Relaxed structures: Pnma Sr2Sn(100) on Pnma SrCaSn(100)

1 cell of Sr2Sn(100) on 1 of SrCaSn(100), with [010] along [010]; the film is strained by −3.9% and −4.7% in the plane and +4.2% along its normal. The learned potential PET-MAD placed the film on the substrate, for up to three pairs of terminations. DFT then relaxed up to 6 Å on each side of the interface, with the rest of the substrate held and the rest of the film rigid, and the same atoms of each slab alone.

The interface (12 Ca, 24 Sn and 36 Sr atoms), relaxed in r2SCAN+rVV10:
72
Lattice="5.1412 0 0 0 9.6068 0 0 0 64" pbc="T T F"
Sr 1.284 7.885 6.818
Ca 1.282 3.959 7.452
Sn 3.857 5.95 8.072
Sn 1.285 1.097 8.664
Ca 3.857 9.056 9.309
Sr 3.857 3.086 10.278
Sr 1.288 6.578 10.708
Ca 1.284 0.694 11.818
Sn 3.856 8.554 12.519
Sn 1.285 3.751 12.752
Ca 3.856 5.484 13.485
Sr 3.856 1.752 14.558
Sr 1.285 7.855 14.922
Ca 1.285 4.123 15.995
Sn 3.856 5.856 16.727
Sn 1.285 1.053 16.961
Ca 3.856 8.927 17.694
Sr 3.856 3.052 18.767
Sr 1.285 6.555 19.13
Ca 1.285 0.68 20.203
Sn 3.856 8.554 20.936
Sn 1.285 3.751 21.169
Ca 3.856 5.484 21.902
Sr 3.856 1.752 22.975
Sr 1.285 7.855 23.339
Ca 1.285 4.123 24.412
Sn 3.856 5.856 25.145
Sn 1.285 1.053 25.378
Ca 3.853 8.925 26.093
Sr 3.852 3.048 27.165
Sr 1.281 6.556 27.511
Ca 1.272 0.677 28.597
Sn 3.841 8.552 29.326
Sn 1.275 3.753 29.502
Ca 3.841 5.501 30.265
Sr 3.84 1.738 31.354
Sr 1.27 7.878 31.73
Sr 1.269 4.123 32.82
Sn 3.837 5.883 33.565
Sn 1.265 1.069 33.784
Sr 3.834 8.917 34.576
Sr 3.834 3.108 35.659
Sr 1.259 6.538 36.056
Sr 1.255 0.726 37.16
Sn 3.825 8.582 37.966
Sn 1.252 3.775 38.105
Sr 3.822 5.528 38.91
Sr 3.826 1.751 40.014
Sr 1.255 7.903 40.422
Sr 1.256 4.123 41.529
Sn 3.826 5.872 42.332
Sn 1.256 1.072 42.48
Sr 3.828 8.927 43.278
Sr 3.824 3.097 44.384
Sr 1.253 6.552 44.791
Sr 1.253 0.723 45.895
Sn 3.825 8.582 46.704
Sn 1.252 3.775 46.844
Sr 3.822 5.528 47.648
Sr 3.826 1.751 48.752
Sr 1.255 7.903 49.161
Sr 1.256 4.123 50.267
Sn 3.826 5.872 51.07
Sn 1.256 1.072 51.218
Sr 3.828 8.927 52.016
Sr 3.828 3.139 53.165
Sr 1.258 6.48 53.679
Sr 1.255 0.632 54.596
Sn 3.828 8.49 55.303
Sn 1.252 3.697 55.926
Sr 3.821 5.737 56.852
Sr 3.821 1.713 57.182

The strained slab of Pnma Sr2Sn(100) alone (12 Sn and 24 Sr atoms), relaxed in r2SCAN+rVV10:
36
Lattice="5.1412 0 0 0 9.6068 0 0 0 38.4" pbc="T T F"
Sr 1.254 7.923 6.67
Sr 1.256 3.937 6.966
Sn 3.825 5.96 7.888
Sn 1.254 1.155 8.486
Sr 3.825 9.018 9.213
Sr 3.827 3.18 10.087
Sr 1.255 6.515 10.651
Sr 1.254 0.755 11.778
Sn 3.825 8.582 12.573
Sn 1.252 3.775 12.712
Sr 3.822 5.528 13.517
Sr 3.826 1.751 14.621
Sr 1.255 7.903 15.029
Sr 1.256 4.123 16.135
Sn 3.826 5.872 16.939
Sn 1.256 1.072 17.087
Sr 3.828 8.927 17.885
Sr 3.824 3.097 18.991
Sr 1.253 6.552 19.398
Sr 1.253 0.723 20.502
Sn 3.825 8.582 21.311
Sn 1.252 3.775 21.451
Sr 3.822 5.528 22.255
Sr 3.826 1.751 23.359
Sr 1.255 7.903 23.768
Sr 1.256 4.123 24.874
Sn 3.826 5.872 25.677
Sn 1.256 1.072 25.825
Sr 3.828 8.927 26.623
Sr 3.828 3.139 27.772
Sr 1.258 6.48 28.286
Sr 1.255 0.632 29.203
Sn 3.828 8.49 29.91
Sn 1.252 3.697 30.533
Sr 3.821 5.737 31.459
Sr 3.821 1.713 31.789
